Relaxed structures: F-43m InP(110) on Fddd Ag2SeO4(011)

2 cells of InP(110) on 1 of Ag2SeO4(011), with [001] along [100]; the film is strained by +1.2% and −0.4% in the plane and −0.4% along its normal. The learned potential PET-MAD placed the film on the substrate, for up to three pairs of terminations. DFT then relaxed up to 6 Å on each side of the interface, with the rest of the substrate held and the rest of the film rigid, and the same atoms of each slab alone.

The interface (24 Ag, 22 In, 48 O, 22 P and 12 Se atoms), relaxed in r2SCAN+rVV10:
128
Lattice="5.9573 0 0 0 8.2914 0 0 0 60.48" pbc="T T F"
O 0.469 3.708 7.259
O 0.989 7.856 7.257
Ag 2.938 0.35 7.768
Ag 4.484 4.503 7.774
O 4.939 1.056 8.33
O 2.476 5.207 8.32
Se 1.495 3.872 8.531
Se 5.93 8.019 8.539
O 2.473 2.545 8.686
O 4.957 6.689 8.705
O 0.647 4.029 9.959
O 0.832 8.184 9.959
Ag 4.545 2.665 10.056
Ag 2.879 6.81 10.056
Ag 1.508 1.816 11.119
Ag 5.94 5.958 11.12
O 3.529 0.468 11.266
O 3.917 4.615 11.265
O 5.404 1.95 12.455
O 2.043 6.096 12.455
Se 4.468 0.583 12.63
Se 2.979 4.729 12.63
O 2.043 3.361 12.805
O 5.404 7.507 12.805
O 3.532 0.706 14.003
O 3.914 4.852 14.003
Ag 0 3.542 14.106
Ag 1.489 7.688 14.106
Ag 2.979 2.66 15.203
Ag 4.468 6.806 15.203
O 0.936 1.351 15.306
O 0.554 5.497 15.306
O 5.022 2.841 16.504
O 2.425 6.987 16.504
Se 0 1.474 16.679
Se 1.489 5.619 16.679
O 5.022 0.106 16.854
O 2.425 4.252 16.854
O 0.936 1.597 18.052
O 0.554 5.742 18.052
Ag 2.979 0.287 18.155
Ag 4.468 4.433 18.155
Ag 1.489 3.551 19.252
Ag 0 7.697 19.252
O 3.532 2.241 19.355
O 3.914 6.387 19.355
O 5.404 3.732 20.553
O 2.043 7.878 20.553
Se 4.468 2.364 20.728
Se 2.979 6.51 20.728
O 5.404 0.997 20.903
O 2.043 5.143 20.903
O 3.532 2.487 22.101
O 3.914 6.633 22.101
Ag 1.489 1.178 22.204
Ag 0 5.324 22.204
Ag 4.468 0.296 23.301
Ag 2.979 4.441 23.301
O 0.936 3.132 23.404
O 0.554 7.278 23.404
O 2.425 0.477 24.602
O 5.022 4.623 24.602
Se 0 3.255 24.777
Se 1.489 7.401 24.777
O 5.022 1.888 24.952
O 2.425 6.033 24.952
O 0.961 3.362 26.119
O 0.542 7.498 26.133
Ag 4.37 6.254 26.273
Ag 3.074 2.022 26.412
Ag 0.35 1.168 27.324
Ag 1.294 5.38 27.319
O 4.191 8.21 27.655
O 2.98 3.894 27.971
O 5.13 5.444 28.49
O 5.227 2.722 28.708
O 2.194 1.196 28.883
Se 4.293 4.074 28.933
Se 3.153 8.149 28.946
O 2.27 6.77 28.952
Ag 0.005 6.567 30.423
O 4.092 8.194 30.368
Ag 0.286 2.003 30.488
O 4.035 4.24 30.556
P 1.515 6.191 32.21
P 1.637 1.95 32.347
In 2.895 4.106 32.418
In 3.049 8.169 32.393
P 4.614 4.111 34.316
In 0.134 2.025 34.371
In 0.178 6.166 34.357
P 4.64 8.224 34.358
P 1.634 2.029 36.442
In 3.142 4.093 36.418
P 1.644 6.16 36.443
In 3.117 8.241 36.426
In 0.146 2.022 38.504
P 4.614 4.095 38.504
In 0.146 6.168 38.504
P 4.614 8.241 38.504
P 1.636 2.022 40.578
In 3.125 4.095 40.578
P 1.636 6.168 40.578
In 3.125 8.241 40.578
In 0.146 2.022 42.651
P 4.614 4.095 42.651
In 0.146 6.168 42.651
P 4.614 8.241 42.651
P 1.636 2.022 44.725
In 3.125 4.095 44.725
P 1.636 6.168 44.725
In 3.125 8.241 44.725
In 0.146 2.022 46.798
P 4.614 4.095 46.798
In 0.146 6.168 46.798
P 4.614 8.241 46.798
In 3.104 4.099 48.835
In 3.104 8.245 48.835
P 1.605 2.026 48.895
P 1.605 6.171 48.895
P 4.609 4.099 50.923
P 4.609 8.245 50.923
In 0.132 2.026 51.019
In 0.132 6.172 51.019
In 2.706 4.101 52.564
In 2.706 8.247 52.564
P 1.465 2.027 53.222
P 1.465 6.173 53.222

The strained slab of F-43m InP(110) alone (22 In and 22 P atoms), relaxed in r2SCAN+rVV10:
44
Lattice="5.9573 0 0 0 8.2914 0 0 0 34.56" pbc="T T F"
P 1.434 2.031 6.694
P 1.433 6.177 6.693
In 2.678 4.104 7.362
In 2.678 8.25 7.362
In 0.118 2.03 8.897
In 0.118 6.176 8.896
P 4.587 4.103 9.006
P 4.587 8.249 9.006
P 1.581 2.03 11.035
P 1.581 6.175 11.035
In 3.079 4.103 11.088
In 3.079 8.248 11.088
In 0.121 2.028 13.133
P 4.589 4.101 13.133
In 0.121 6.174 13.133
P 4.589 8.247 13.133
P 1.61 2.028 15.206
In 3.1 4.101 15.206
P 1.61 6.174 15.206
In 3.1 8.247 15.206
In 0.121 2.028 17.28
P 4.589 4.101 17.28
In 0.121 6.174 17.28
P 4.589 8.247 17.28
P 1.61 2.028 19.354
In 3.1 4.101 19.354
P 1.61 6.174 19.354
In 3.1 8.247 19.354
In 0.121 2.028 21.427
P 4.589 4.101 21.427
In 0.121 6.174 21.427
P 4.589 8.247 21.427
P 1.58 2.031 23.524
In 3.078 4.105 23.464
P 1.58 6.177 23.524
In 3.078 8.251 23.464
In 0.106 2.032 25.648
P 4.583 4.105 25.552
In 0.106 6.178 25.648
P 4.583 8.25 25.552
In 2.681 4.107 27.193
In 2.681 8.253 27.193
P 1.44 2.033 27.851
P 1.44 6.178 27.851
